Relaxed surfaces of PbZr2O6 (Pc)

Miller indices refer to the conventional cell with roughly a = 5.2 Å, b = 16.0 Å, c = 5.4 Å, beta = 98.0°. A slab's termination, or an adsorbate's site, needn't be the most stable one. Unless it was free, the lattice is the bulk crystal's, which may come from another functional.

A (010) slab with H added as an adsorbate (1 H, 24 O, 4 Pb and 8 Zr atoms), relaxed in r2SCAN with the first 10 atoms held:
37
Lattice="5.2127 0 0 -0.8214 5.3009 0 0 0 30.7866" pbc="T T F"
O 1.993 2.674 6.433
O 4.655 0.566 6.484
Pb 3.125 4.13 7.446
Pb 1.118 1.179 7.678
O -0.163 4.3 8.321
O 2.789 0.214 8.854
O 2.479 2.886 9.116
O 0.067 1.803 9.408
Zr 0.836 3.77 10.049
Zr 3.505 1.559 10.449
O 4.329 3.455 11.142
O 1.565 5.202 11.449
O 1.947 2.549 11.633
O 4.722 0.815 11.976
Zr 3.125 4.213 12.636
Zr 1.242 1.132 13.064
O -0.333 4.496 13.712
O 2.427 2.801 14.139
O 2.838 0.151 14.152
O 0.071 1.845 14.58
Zr 0.838 3.784 15.227
Zr 3.532 1.569 15.658
O 4.302 3.489 16.304
O 1.527 5.214 16.662
O 1.948 2.552 16.806
O 4.71 0.856 17.215
Zr 3.092 4.204 17.833
Zr 1.265 1.123 18.258
O -0.385 4.483 18.929
O 2.821 0.134 19.217
O 2.446 2.783 19.317
O 0.313 1.696 20.111
Pb 0.819 3.811 20.539
Pb 3.517 1.433 20.92
O 4.326 3.364 21.905
O 2.032 4.838 21.896
H 3.572 4.008 21.993

A (010) slab with H added as an adsorbate (1 H, 24 O, 4 Pb and 8 Zr atoms), relaxed in r2SCAN with the first 10 atoms held:
37
Lattice="5.2127 0 0 -0.8214 5.3009 0 0 0 30.7866" pbc="T T F"
O 1.993 2.674 6.433
O 4.655 0.566 6.484
Pb 3.125 4.13 7.446
Pb 1.118 1.179 7.678
O -0.163 4.3 8.321
O 2.789 0.214 8.854
O 2.479 2.886 9.116
O 0.067 1.803 9.408
Zr 0.836 3.77 10.049
Zr 3.505 1.559 10.449
O 4.326 3.459 11.137
O 1.566 5.202 11.453
O 1.945 2.546 11.627
O 4.718 0.823 11.985
Zr 3.131 4.211 12.635
Zr 1.242 1.13 13.064
O -0.322 4.492 13.699
O 2.432 2.796 14.122
O 2.838 0.148 14.176
O 0.076 1.845 14.588
Zr 0.852 3.782 15.232
Zr 3.53 1.582 15.656
O 4.284 3.527 16.268
O 1.545 5.216 16.703
O 1.932 2.551 16.761
O 4.689 0.912 17.261
Zr 3.13 4.195 17.841
Zr 1.279 1.092 18.239
O -0.31 4.437 18.846
O 2.501 2.705 19.206
O 2.869 0.102 19.356
O 0.407 1.609 20.127
Pb 3.607 1.611 20.733
Pb 0.776 3.873 20.681
O 3.991 3.446 21.667
O 2.91 0.172 22.16
H 2.827 4.817 22.211

A (010) slab (24 O, 4 Pb and 8 Zr atoms), relaxed in r2SCAN with the first 10 atoms held:
36
Lattice="5.2127 0 0 -0.8214 5.3009 0 0 0 30.7866" pbc="T T F"
O 1.993 2.674 6.433
O 4.655 0.566 6.484
Pb 3.125 4.13 7.446
Pb 1.118 1.179 7.678
O -0.163 4.3 8.321
O 2.789 0.214 8.854
O 2.479 2.886 9.116
O 0.067 1.803 9.408
Zr 0.836 3.77 10.049
Zr 3.505 1.559 10.449
O 4.333 3.451 11.148
O 1.564 5.201 11.448
O 1.949 2.55 11.635
O 4.724 0.808 11.97
Zr 3.123 4.214 12.637
Zr 1.24 1.134 13.062
O -0.344 4.505 13.725
O 2.833 0.154 14.144
O 2.422 2.805 14.146
O 0.067 1.854 14.565
Zr 0.829 3.784 15.227
Zr 3.533 1.563 15.653
O 4.312 3.459 16.32
O 1.538 5.201 16.655
O 1.972 2.551 16.841
O 4.743 0.801 17.143
Zr 3.092 4.209 17.841
Zr 1.246 1.12 18.24
O -0.346 4.454 18.884
O 2.888 0.235 19.173
O 2.376 2.862 19.435
O 0.246 1.649 19.97
Pb 0.702 3.824 20.613
Pb 3.532 1.475 20.843
O 4.239 3.21 21.809
O 2.398 0.018 21.856
